Relaxed crystal structures

Rb5Zr4F21 (P21), relaxed in r2SCAN+rVV10:
{"group": "P2_1", "cell": {"a": 7.722, "b": 11.045, "c": 11.483, "beta": 98.55}, "sites": [["Rb", "2a", 0.0231, 0, 0.2447], ["Rb", "2a", 0.162, 0.6634, 0.3966], ["Rb", "2a", 0.1875, 0.8473, 0.9542], ["Rb", "2a", 0.2818, 0.5053, 0.1103], ["Rb", "2a", 0.3137, 0.9634, 0.6103], ["Zr", "2a", 0.1704, 0.2913, 0.4131], ["Zr", "2a", 0.2118, 0.1852, 0.91], ["Zr", "2a", 0.4668, 0.6488, 0.7753], ["Zr", "2a", 0.4949, 0.8261, 0.2667], ["F", "2a", -0.0075, 0.2828, 0.271], ["F", "2a", 0.0146, 0.3795, 0.5044], ["F", "2a", 0.0682, 0.0742, 0.7921], ["F", "2a", 0.0344, 0.1172, 0.0039], ["F", "2a", 0.0977, 0.1307, 0.4697], ["F", "2a", 0.1119, 0.3496, 0.9381], ["F", "2a", 0.2296, 0.2647, 0.7426], ["F", "2a", 0.2489, 0.7785, 0.1865], ["F", "2a", 0.2893, 0.4315, 0.35], ["F", "2a", 0.2972, 0.6178, 0.8843], ["F", "2a", 0.3317, 0.6977, 0.6211], ["F", "2a", 0.323, 0.1758, 0.3224], ["F", "2a", 0.331, 0.2042, 0.0898], ["F", "2a", 0.3405, 0.8935, 0.3781], ["F", "2a", 0.3442, 0.4833, 0.6978], ["F", "2a", 0.3694, 0.296, 0.5521], ["F", "2a", 0.3854, 0.0526, 0.9196], ["F", "2a", 0.3851, 0.9901, 0.1714], ["F", "2a", 0.4312, 0.8255, 0.8013], ["F", "2a", 0.4571, 0.2929, 0.9072], ["F", "2a", 0.4801, 0.6482, 0.2966]]}

ZrF4 (Cmcm), relaxed in r2SCAN+rVV10:
{"group": "Cmcm", "cell": {"a": 4.171, "b": 9.541, "c": 6.692}, "sites": [["Zr", "4c", 0, 0.0642, 0.25], ["F", "4c", 0, 0.2631, 0.25], ["F", "4c", 0, 0.5565, 0.25], ["F", "8f", 0, 0.1134, 0.9418]]}

ScZrF7 (Cmcm), relaxed in r2SCAN+rVV10:
{"group": "Cmcm", "cell": {"a": 6.527, "b": 10.424, "c": 8.18}, "sites": [["Zr", "4c", 0, 0.3024, 0.25], ["Sc", "4c", 0, 0.6971, 0.25], ["F", "4c", 0, 0.4994, 0.25], ["F", "8g", 0.3072, 0.3557, 0.25], ["F", "8g", 0.1906, 0.1441, 0.25], ["F", "8f", 0, 0.3029, -0.0001]]}

ZrF4 (Cmme), relaxed in r2SCAN+rVV10:
{"group": "Cmme", "cell": {"a": 5.216, "b": 6.484, "c": 7.392}, "sites": [["Zr", "4g", 0, 0.25, 0.2309], ["F", "4g", 0, 0.25, 0.4869], ["F", "4e", 0.25, 0.25, 0], ["F", "8l", 0.25, 0, 0.2587]]}

KZr3F13 (R-3m), relaxed in r2SCAN+rVV10:
{"group": "R-3m", "cell": {"a": 7.8, "c": 26.587}, "sites": [["K", "6c", 0, 0, 0.1928], ["Zr", "18h", 0.1763, 0.8237, 0.064], ["F", "18h", 0.1649, 0.8351, 0.1365], ["F", "18h", 0.4833, 0.5167, 0.0835], ["F", "18h", 0.89, 0.11, 0.0756], ["F", "18f", 0.3241, 0, 0], ["F", "6c", 0, 0, 0.3685]]}

CsZr2F9 (I4/mcm), relaxed in r2SCAN+rVV10:
{"group": "I4/mcm", "cell": {"a": 8.075, "c": 12.967}, "sites": [["Cs", "4a", 0, 0, 0.25], ["Zr", "8h", 0.1808, 0.6808, 0], ["F", "4d", 0, 0.5, 0], ["F", "16k", 0.292, 0.4405, 0], ["F", "16l", 0.1887, 0.6887, 0.1509]]}

CsZr2F9 (I-42m), relaxed in r2SCAN+rVV10:
{"group": "I-42m", "cell": {"a": 7.894, "c": 13.499}, "sites": [["Cs", "4c", 0, 0.5, 0], ["Zr", "8i", 0.1846, 0.1846, 0.2421], ["F", "4e", 0, 0, 0.2176], ["F", "16j", 0.2904, 0.9516, 0.2822], ["F", "8i", 0.2436, 0.2436, 0.3795], ["F", "8i", 0.1923, 0.1923, 0.0975]]}

CsZr3F13 (R-3m), relaxed in r2SCAN+rVV10:
{"group": "R-3m", "cell": {"a": 7.8, "c": 28.453}, "sites": [["Cs", "6c", 0, 0, 0.1916], ["Zr", "18h", 0.1764, 0.8236, 0.0599], ["F", "18h", 0.1756, 0.8244, 0.1279], ["F", "18h", 0.4848, 0.5152, 0.0761], ["F", "18h", 0.8904, 0.1096, 0.0727], ["F", "18f", 0.3201, 0, 0], ["F", "6c", 0, 0, 0.3661]]}

CsZr3F13 (P-3m1), relaxed in r2SCAN+rVV10:
{"group": "P-3m1", "cell": {"a": 7.759, "c": 9.936}, "sites": [["Cs", "2d", "1/3", "2/3", 0.5962], ["Zr", "6i", 0.1759, 0.8241, 0.1725], ["F", "6i", 0.1909, 0.8091, 0.367], ["F", "6i", 0.4893, 0.5107, 0.2119], ["F", "6i", 0.8902, 0.1098, 0.2144], ["F", "6g", 0.3159, 0, 0], ["F", "2d", "1/3", "2/3", 0.0968]]}

InZr3F13 (P-3m1), relaxed in r2SCAN+rVV10:
{"group": "P-3m1", "cell": {"a": 7.744, "c": 9.409}, "sites": [["In", "2d", "1/3", "2/3", 0.5746], ["Zr", "6i", 0.1758, 0.8242, 0.1819], ["F", "6i", 0.1961, 0.8039, 0.3889], ["F", "6i", 0.4888, 0.5112, 0.2224], ["F", "6i", 0.8907, 0.1093, 0.2281], ["F", "6g", 0.3147, 0, 0], ["F", "2d", "1/3", "2/3", 0.1002]]}

InZr3F13 (R-3m), relaxed in r2SCAN+rVV10:
{"group": "R-3m", "cell": {"a": 7.785, "c": 28.263}, "sites": [["In", "6c", 0, 0, 0.1406], ["Zr", "18h", 0.5093, 0.4907, 0.0626], ["F", "18h", 0.5256, 0.4744, 0.1317], ["F", "18h", 0.8205, 0.1795, 0.0767], ["F", "18h", 0.2235, 0.7765, 0.0745], ["F", "18f", 0.3505, 0, 0], ["F", "6c", 0, 0, 0.298]]}

TlZr3F13 (P-3m1), relaxed in r2SCAN+rVV10:
{"group": "P-3m1", "cell": {"a": 7.761, "c": 9.328}, "sites": [["Tl", "2d", "1/3", "2/3", 0.5969], ["Zr", "6i", 0.1757, 0.8243, 0.1837], ["F", "6i", 0.1932, 0.8068, 0.3908], ["F", "6i", 0.4894, 0.5106, 0.2249], ["F", "6i", 0.8905, 0.1095, 0.2288], ["F", "6g", 0.3154, 0, 0], ["F", "2d", "1/3", "2/3", 0.1032]]}

InZr3F13 (R-3m), relaxed in r2SCAN+rVV10:
{"group": "R-3m", "cell": {"a": 7.767, "c": 31.709}, "sites": [["In", "6c", 0, 0, 0.1621], ["Zr", "18h", 0.8236, 0.1764, 0.0535], ["F", "18h", 0.8176, 0.1824, 0.1161], ["F", "18h", 0.5175, 0.4825, 0.0682], ["F", "18h", 0.1086, 0.8914, 0.066], ["F", "18f", 0.3186, 0, 0], ["F", "6c", 0, 0, 0.3056]]}

CsInZr6F26 (P3m1), relaxed in r2SCAN+rVV10:
{"group": "P3m1", "cell": {"a": 7.752, "c": 9.727}, "sites": [["Cs", "1b", "1/3", "2/3", 0.5997], ["In", "1c", "2/3", "1/3", 0.4414], ["Zr", "3d", 0.1759, 0.8241, 0.1786], ["Zr", "3d", 0.8243, 0.1757, 0.8264], ["F", "3d", 0.1881, 0.8119, 0.377], ["F", "3d", 0.8021, 0.1979, 0.6254], ["F", "3d", 0.4881, 0.5119, 0.2185], ["F", "3d", 0.5106, 0.4894, 0.786], ["F", "3d", 0.8905, 0.1095, 0.2175], ["F", "3d", 0.1096, 0.8904, 0.7783], ["F", "6e", 0.3153, -0.0003, -0.0006], ["F", "1b", "1/3", "2/3", 0.098], ["F", "1c", "2/3", "1/3", 0.9026]]}

CsZr3F13 (P63mc), relaxed in r2SCAN:
{"group": "P6_3mc", "cell": {"a": 7.806, "c": 19.807}, "sites": [["Cs", "2a", 0, 0, 0.2982], ["Cs", "2b", "1/3", "2/3", 0.214], ["Zr", "6c", 0.8425, 0.1575, 0.0868], ["Zr", "6c", 0.4906, 0.5094, 0.914], ["F", "6c", 0.8557, 0.1443, 0.1844], ["F", "6c", 0.1547, 0.8453, 0.1076], ["F", "6c", 0.5574, 0.4426, 0.1067], ["F", "2a", 0, 0, 0.0492], ["F", "6c", 0.4919, 0.5081, 0.8158], ["F", "6c", 0.1823, 0.8177, 0.8904], ["F", "6c", 0.7764, 0.2236, 0.8952], ["F", "2b", "1/3", "2/3", 0.9527], ["F", "12d", 0.9845, 0.3331, 0.0001]]}

CsZr3F13 (P-3m1), relaxed in r2SCAN:
{"group": "P-3m1", "cell": {"a": 7.787, "c": 10.082}, "sites": [["Cs", "2d", "1/3", "2/3", 0.5936], ["Zr", "6i", 0.1758, 0.8242, 0.1703], ["F", "6i", 0.1906, 0.8094, 0.3621], ["F", "6i", 0.4888, 0.5112, 0.2097], ["F", "6i", 0.8905, 0.1095, 0.2114], ["F", "6g", 0.3155, 0, 0], ["F", "2d", "1/3", "2/3", 0.0965]]}

CsZr3F13 (P63mc), relaxed in r2SCAN+rVV10:
{"group": "P6_3mc", "cell": {"a": 7.781, "c": 19.395}, "sites": [["Cs", "2a", 0, 0, 0.3008], ["Cs", "2b", "1/3", "2/3", 0.2141], ["Zr", "6c", 0.8425, 0.1575, 0.0886], ["Zr", "6c", 0.4904, 0.5096, 0.9124], ["F", "6c", 0.8558, 0.1442, 0.1881], ["F", "6c", 0.1553, 0.8447, 0.1096], ["F", "6c", 0.5571, 0.4429, 0.109], ["F", "2a", 0, 0, 0.05], ["F", "6c", 0.4895, 0.5105, 0.8123], ["F", "6c", 0.1815, 0.8185, 0.8892], ["F", "6c", 0.7766, 0.2234, 0.8926], ["F", "2b", "1/3", "2/3", 0.9523], ["F", "12d", 0.9845, 0.333, 0.0001]]}

CsZr3F13 (R-3m), relaxed in r2SCAN+rVV10:
{"group": "R-3m", "cell": {"a": 7.793, "c": 33.246}, "sites": [["Cs", "6c", 0, 0, 0.1585], ["Zr", "18h", 0.8235, 0.1765, 0.051], ["F", "18h", 0.8184, 0.1816, 0.1103], ["F", "18h", 0.5178, 0.4822, 0.0649], ["F", "18h", 0.1083, 0.8917, 0.063], ["F", "18f", 0.3182, 0, 0], ["F", "6c", 0, 0, 0.3068]]}

CsZr3F13 (R-3m), relaxed in r2SCAN+rVV10:
{"group": "R-3m", "cell": {"a": 7.799, "c": 29.907}, "sites": [["Cs", "6c", 0, 0, 0.1347], ["Zr", "18h", 0.5093, 0.4907, 0.0592], ["F", "18h", 0.5195, 0.4805, 0.1241], ["F", "18h", 0.8207, 0.1793, 0.073], ["F", "18h", 0.2229, 0.7771, 0.0698], ["F", "18f", 0.3503, 0, 0], ["F", "6c", 0, 0, 0.2993]]}
